Relaxed structures from a DFT study of OSiO adsorbed on Al/Ni-terminated NiAl(110)

They can include metastable forms and reference structures, such as a clean host or a free molecule. Learned potentials proposed many of the starting structures, and made any amorphous part.

A slab (Al32Ni32O2Si), relaxed in rev-vdW-DF2 with the first 32 atoms held:
67
Lattice="9.9787 0 0 -3.3262 9.408 0 0 0 22.5" pbc="T T F"
Ni 0 0 6
Al 2.495 0 6
Ni 4.989 0 6
Al 7.484 0 6
Al -0.832 2.352 6
Ni 1.663 2.352 6
Al 4.158 2.352 6
Ni 6.652 2.352 6
Ni -1.663 4.704 6
Al 0.832 4.704 6
Ni 3.326 4.704 6
Al 5.821 4.704 6
Al -2.495 7.056 6
Ni 0 7.056 6
Al 2.495 7.056 6
Ni 4.989 7.056 6
Al 0.832 1.176 8.037
Ni 3.326 1.176 8.037
Al 5.821 1.176 8.037
Ni 8.316 1.176 8.037
Ni 0 3.528 8.037
Al 2.495 3.528 8.037
Ni 4.989 3.528 8.037
Al 7.484 3.528 8.037
Al -0.832 5.88 8.037
Ni 1.663 5.88 8.037
Al 4.158 5.88 8.037
Ni 6.653 5.88 8.037
Ni -1.663 8.232 8.037
Al 0.832 8.232 8.037
Ni 3.326 8.232 8.037
Al 5.821 8.232 8.037
Al 2.495 0 10.007
Al 7.484 0 10.036
Ni 6.653 2.346 10.033
Al 4.161 2.357 10.038
Ni -1.658 4.705 10.033
Al 0.832 4.704 10.036
Ni 3.321 4.702 10.033
Ni 4.989 7.062 10.033
Al 7.48 7.05 10.037
Ni 0.019 0.028 10.06
Ni 1.643 2.325 10.06
Al 9.143 2.355 10.06
Al 5.821 4.704 10.062
Ni 0.02 7.084 10.06
Al 2.499 7.053 10.06
Ni 1.644 9.38 10.06
Ni 3.292 1.128 11.921
Ni -1.63 8.278 11.919
Ni 8.278 1.182 11.963
Ni 4.981 3.516 11.974
Ni -0.019 3.562 11.963
Ni 1.681 5.847 11.963
Ni 6.661 5.892 11.974
Ni 3.365 8.226 11.963
Al 5.796 1.164 12.137
Al 2.491 3.501 12.137
Al -0.828 5.908 12.137
Al 5.846 8.245 12.137
Al 7.473 3.536 12.163
Al 4.168 5.873 12.163
Al 0.636 1.317 12.63
Al 1.029 8.094 12.629
Si -0.833 9.407 13.735
O 1.271 0.867 14.327
O 0.393 8.543 14.327

A slab (Al32Ni32O2Si), relaxed in rev-vdW-DF2 with the first 32 atoms held:
67
Lattice="9.9787 0 0 -3.3262 9.408 0 0 0 22.5" pbc="T T F"
Ni 0 0 6
Al 2.495 0 6
Ni 4.989 0 6
Al 7.484 0 6
Al -0.832 2.352 6
Ni 1.663 2.352 6
Al 4.158 2.352 6
Ni 6.652 2.352 6
Ni -1.663 4.704 6
Al 0.832 4.704 6
Ni 3.326 4.704 6
Al 5.821 4.704 6
Al -2.495 7.056 6
Ni 0 7.056 6
Al 2.495 7.056 6
Ni 4.989 7.056 6
Al 0.832 1.176 8.037
Ni 3.326 1.176 8.037
Al 5.821 1.176 8.037
Ni 8.316 1.176 8.037
Ni 0 3.528 8.037
Al 2.495 3.528 8.037
Ni 4.989 3.528 8.037
Al 7.484 3.528 8.037
Al -0.832 5.88 8.037
Ni 1.663 5.88 8.037
Al 4.158 5.88 8.037
Ni 6.653 5.88 8.037
Ni -1.663 8.232 8.037
Al 0.832 8.232 8.037
Ni 3.326 8.232 8.037
Al 5.821 8.232 8.037
Al 7.485 0.012 10.039
Ni 9.963 0.003 10.015
Al 9.146 2.353 10.036
Ni -1.649 4.703 10.017
Al 0.833 4.686 10.044
Al 5.845 4.738 10.023
Ni -0.011 7.03 10.003
Al 2.491 7.05 10.017
Al -2.495 7.061 10.035
Ni 4.994 7.086 10.004
Al -0.845 9.387 10.048
Ni 4.991 0.009 10.081
Ni 1.69 2.343 10.095
Al 4.155 2.351 10.135
Ni 6.62 2.356 10.099
Ni 3.332 4.683 10.103
Ni 1.657 5.878 11.925
Ni 3.313 8.22 11.924
Ni 3.216 1.02 12.006
Ni 8.33 1.196 11.962
Ni -0.023 3.511 11.97
Ni 5.104 3.745 11.968
Ni 6.678 5.949 11.974
Ni -1.693 8.173 11.98
Al 4.159 5.972 12.122
Al 0.81 8.144 12.117
Al 0.803 1.142 12.165
Al 5.881 1.114 12.193
Al 7.5 3.557 12.178
Al -0.826 5.857 12.177
Al 5.804 8.257 12.174
Al 2.425 3.535 12.254
O 4.698 1.301 13.551
O 3.548 3.635 13.659
Si 4.815 2.8 14.348
